Relaxed crystal structures

LaReN2 (I-42d), relaxed in r2SCAN:
{"group": "I-42d", "cell": {"a": 5.994, "c": 6.482}, "sites": [["Re", "4a", 0, 0, 0], ["La", "4b", 0, 0, 0.5], ["N", "8d", 0.1641, 0.25, 0.125]]}

LaNF (C2/m), relaxed in r2SCAN:
{"group": "C2/m", "cell": {"a": 6.796, "b": 4.129, "c": 6.896, "beta": 97.34}, "sites": [["La", "4i", 0.2021, 0, 0.2735], ["F", "4i", 0.1595, 0, 0.8881], ["N", "4i", 0.4354, 0, 0.5827]]}

LaNF (C2/m), relaxed in r2SCAN:
{"group": "C2/m", "cell": {"a": 7.292, "b": 3.795, "c": 6.653, "beta": 96.73}, "sites": [["La", "4i", 0.1477, 0, 0.2154], ["N", "4i", 0.4351, 0, 0.0725], ["F", "4i", 0.174, 0, 0.6082]]}

LaNdO2(O2) (Cm), relaxed in r2SCAN:
{"group": "Cm", "cell": {"a": 6.764, "b": 4.081, "c": 6.6, "beta": 97.9}, "sites": [["La", "2a", 0.2006, 0, 0.2336], ["Nd", "2a", 0.8011, 0, 0.7712], ["O", "2a", 0.1519, 0, 0.857], ["O", "2a", 0.8462, 0, 0.1374], ["O", "2a", 0.4233, 0, 0.5791], ["O", "2a", 0.5739, 0, 0.435]]}
